Relaxed structures: F-43m YPtSb(110) on Pnma GeSe(100)

3 cells of YPtSb(110) on 5 of GeSe(100), with [1-10] along [001]; the film is strained by −1.5% and −3.9% in the plane and +2.5% along its normal. The learned potential PET-MAD placed the film on the substrate, for up to three pairs of terminations. DFT then relaxed up to 6 Å on each side of the interface, with the rest of the substrate held and the rest of the film rigid, and the same atoms of each slab alone.

The strained slab of F-43m YPtSb(110) alone (30 Pt, 30 Sb and 30 Y atoms), relaxed in r2SCAN+rVV10:
90
Lattice="0 4.5711 0 -18.9272 0 0 0 0 35.84" pbc="T T F"
Sb -14.067 2.991 7.051
Sb -7.758 2.991 7.051
Sb -1.449 2.991 7.051
Y -17.279 2.991 7.23
Y -10.97 2.991 7.23
Y -4.661 2.991 7.23
Pt -15.654 0.706 7.422
Pt -9.345 0.705 7.422
Pt -3.036 0.705 7.422
Sb -17.282 0.706 9.585
Y -14.127 0.705 9.586
Sb -10.972 0.705 9.585
Y -7.818 0.705 9.586
Sb -4.663 0.705 9.585
Y -1.509 0.706 9.586
Pt -18.777 2.991 9.604
Pt -12.468 2.991 9.604
Pt -6.159 2.991 9.604
Pt -15.673 0.705 11.97
Pt -9.364 0.705 11.97
Pt -3.055 0.705 11.97
Y -17.283 2.991 11.97
Sb -14.096 2.991 11.97
Y -10.974 2.991 11.97
Sb -7.787 2.991 11.97
Y -4.665 2.991 11.97
Sb -1.478 2.991 11.97
Pt -18.828 2.99 14.35
Pt -12.519 2.99 14.35
Pt -6.209 2.99 14.35
Sb -17.251 0.706 14.35
Y -14.129 0.705 14.351
Sb -10.942 0.706 14.35
Y -7.82 0.705 14.351
Sb -4.633 0.706 14.35
Y -1.511 0.705 14.351
Pt -15.673 0.705 16.73
Pt -9.364 0.705 16.73
Pt -3.055 0.705 16.73
Y -17.283 2.991 16.731
Sb -14.096 2.991 16.731
Y -10.974 2.991 16.731
Sb -7.787 2.991 16.731
Y -4.665 2.991 16.731
Sb -1.478 2.991 16.731
Sb -17.251 0.706 19.111
Y -14.129 0.705 19.112
Sb -10.942 0.706 19.111
Y -7.82 0.705 19.112
Sb -4.633 0.706 19.111
Y -1.511 0.705 19.112
Pt -18.828 2.99 19.111
Pt -12.519 2.99 19.111
Pt -6.209 2.99 19.111
Pt -15.673 0.705 21.491
Pt -9.364 0.705 21.491
Pt -3.055 0.705 21.491
Y -17.283 2.991 21.492
Sb -14.096 2.991 21.492
Y -10.974 2.991 21.492
Sb -7.787 2.991 21.492
Y -4.665 2.991 21.492
Sb -1.478 2.991 21.492
Sb -17.251 0.706 23.872
Y -14.129 0.705 23.872
Sb -10.942 0.706 23.872
Y -7.82 0.705 23.872
Sb -4.633 0.706 23.872
Y -1.511 0.705 23.872
Pt -18.828 2.99 23.872
Pt -12.519 2.99 23.872
Pt -6.209 2.99 23.872
Y -17.266 2.992 26.235
Sb -14.105 2.991 26.243
Y -10.957 2.992 26.235
Sb -7.796 2.991 26.243
Y -4.647 2.992 26.235
Sb -1.487 2.991 26.243
Pt -15.637 0.706 26.262
Pt -9.328 0.706 26.262
Pt -3.019 0.706 26.262
Pt -18.765 2.99 28.453
Pt -12.455 2.99 28.453
Pt -6.146 2.99 28.453
Y -14.137 0.705 28.639
Y -7.828 0.705 28.639
Y -1.518 0.705 28.639
Sb -17.246 0.704 28.738
Sb -10.937 0.704 28.738
Sb -4.628 0.704 28.738
